Relaxed point defects in KNiBO3 (P213)

Each is one defect in a periodic cell, named by the atoms that it adds and removes. Nearby atoms may have rearranged, and its site needn't be the most stable one. Unless it was free, the lattice is the bulk crystal's, which may come from another functional.

One O vacancy (B16K16Ni16O47), relaxed in r2SCAN+U:
95
Lattice="6.7906 6.8106 -6.812 13.5812 0 -13.6239 -13.5812 -13.6212 0" pbc="T T T"
K 7.644 -5.878 -19.532
O 8.571 -3.012 -17.831
B 16.332 2.813 -17.652
O 15.329 3.739 -17.526
O 13.042 1.67 -17.328
O 6.197 -5.159 -17.208
B 9.005 -4.014 -17.117
O 5.125 -7.166 -16.516
O 11.927 -0.279 -16.545
B 6.176 -6.297 -16.428
B 12.947 0.63 -16.432
K 9.264 -0.837 -16.164
Ni 14.533 2.433 -16.063
K 16.062 5.944 -16.114
Ni 7.451 -4.45 -15.765
O 13.834 0.558 -15.386
O 6.606 -2.618 -15.345
O 13.282 3.875 -15.237
Ni 12.575 -0.963 -14.608
K 4.277 -4.219 -14.535
K 11.057 2.511 -14.519
B 0.603 -9.628 -14.22
B 7.403 -2.655 -14.226
O 1.691 -10.467 -14.14
O 8.294 -3.693 -14.066
O 10.661 -1.62 -13.916
O 4.027 -8.524 -13.8
O 0.489 -8.595 -13.312
O 7.333 -1.645 -13.309
O 5.063 -6.476 -13.16
O 11.804 0.299 -13.088
B 4.061 -7.384 -13.013
B 10.769 -0.596 -13.005
Ni 2.378 -9.068 -12.731
K 0.858 -5.84 -12.744
K 7.657 0.948 -12.714
Ni 9.177 -2.381 -12.607
O 3.093 -7.242 -12.048
O 9.879 -0.519 -11.96
O 3.694 -3.898 -11.9
O 10.469 2.859 -11.851
Ni 4.376 -5.763 -11.224
Ni 11.13 0.978 -11.167
K -0.933 -9.296 -11.102
K 5.877 -2.435 -11.102
B 2.79 -3.974 -10.87
O 1.768 -3.069 -10.772
B 9.568 2.79 -10.817
O 8.542 3.694 -10.735
O -0.54 -5.095 -10.539
O 6.277 1.603 -10.502
O 2.876 -5.015 -9.974
O 9.66 1.759 -9.911
O -1.647 -7.029 -9.719
B -0.617 -6.128 -9.64
B 6.159 0.602 -9.562
O 5.185 -0.343 -9.542
K 2.647 -0.82 -9.431
Ni 0.991 -4.346 -9.271
K 9.275 5.923 -9.315
Ni 7.748 2.413 -9.239
O 0.288 -6.201 -8.608
O -0.274 -2.894 -8.456
O 7.09 0.593 -8.526
O 6.472 3.962 -8.476
K -2.497 -4.29 -7.854
Ni -0.985 -7.676 -7.812
Ni 5.816 -0.985 -7.763
K 4.289 2.515 -7.682
B 7.383 4.053 -7.452
O -5.16 -10.457 -7.363
B 0.622 -2.818 -7.415
O 1.659 -3.705 -7.337
O -2.825 -8.434 -7.123
O 3.918 -1.664 -7.067
O -6.295 -8.533 -6.554
O 0.505 -1.803 -6.494
O -1.842 -6.406 -6.404
B -2.823 -7.361 -6.252
O 5.012 0.292 -6.26
B 3.995 -0.625 -6.177
Ni -4.378 -9.174 -5.868
K 0.903 0.85 -5.894
Ni 2.42 -2.435 -5.825
O -3.751 -7.308 -5.256
O 3.091 -0.547 -5.144
O 3.649 2.899 -5.062
Ni -2.345 -5.59 -4.614
Ni 4.34 1.003 -4.399
K -7.673 -9.305 -4.334
K -0.92 -2.566 -4.263
O -3.606 -4.834 -3.252
O 2.815 1.753 -3.157
O -6.418 -6.488 -1.863
Ni -7.723 -7.849 -0.983
